Relaxed surfaces of CuTaN2 (R-3m)

Miller indices refer to the conventional cell with roughly a = 3.2 Å, c = 17.5 Å. A slab's termination, or an adsorbate's site, needn't be the most stable one. Unless it was free, the lattice is the bulk crystal's, which may come from another functional.

A (01-12) slab (6 Cu, 12 N and 6 Ta atoms), relaxed in r2SCAN+rVV10 with the first 8 atoms held:
24
Lattice="3.1314 0 0 0 6.0659 0 0 0 28.9403" pbc="T T F"
N 0 1.076 12.627
Cu 0 2.833 13.176
Ta 1.566 5.866 13.176
N 0 4.59 13.725
N 1.566 0.268 15.216
Cu 1.566 2.025 15.764
Ta 0 5.058 15.764
N 1.566 3.782 16.313
N 0 2.782 7.565
Ta 1.566 1.782 8.195
Cu 0 4.5 8.24
N 0 0.264 8.495
N 1.566 1.878 10.144
Ta 0 0.436 10.518
Cu 1.566 3.658 10.526
N 1.566 5.37 11.142
N 0 5.554 17.799
Cu 0 1.2 18.414
Ta 1.566 4.422 18.422
N 0 2.98 18.797
N 1.566 4.593 20.445
Cu 1.566 0.357 20.7
Ta 0 3.076 20.745
N 1.566 2.076 21.375

A (01-12) slab (8 Cu, 16 N and 8 Ta atoms), relaxed in r2SCAN+rVV10 with the first 8 atoms held:
32
Lattice="3.1314 0 0 0 6.0659 0 0 0 34.1175" pbc="T T F"
N 1.566 0.268 15.216
Cu 1.566 2.025 15.764
Ta 0 5.058 15.764
N 1.566 3.782 16.313
N 0 5.525 17.804
Cu 0 1.217 18.353
Ta 1.566 4.25 18.353
N 0 2.974 18.902
N 0 2.718 7.548
Ta 1.566 1.722 8.182
Cu 0 4.431 8.231
N 0 0.195 8.478
N 1.566 1.821 10.121
Ta 0 0.342 10.487
Cu 1.566 3.605 10.542
N 1.566 5.324 11.175
N 0 1.075 12.562
Cu 0 2.829 13.201
Ta 1.566 5.991 13.22
N 0 4.61 13.732
N 1.566 4.698 20.386
Cu 1.566 0.412 20.917
Ta 0 3.316 20.898
N 1.566 2.166 21.556
N 0 3.983 22.942
Ta 1.566 2.899 23.63
Cu 0 5.702 23.576
N 0 1.42 23.996
N 1.566 3.046 25.639
Ta 0 1.52 25.936
Cu 1.566 4.876 25.886
N 1.566 0.523 26.569
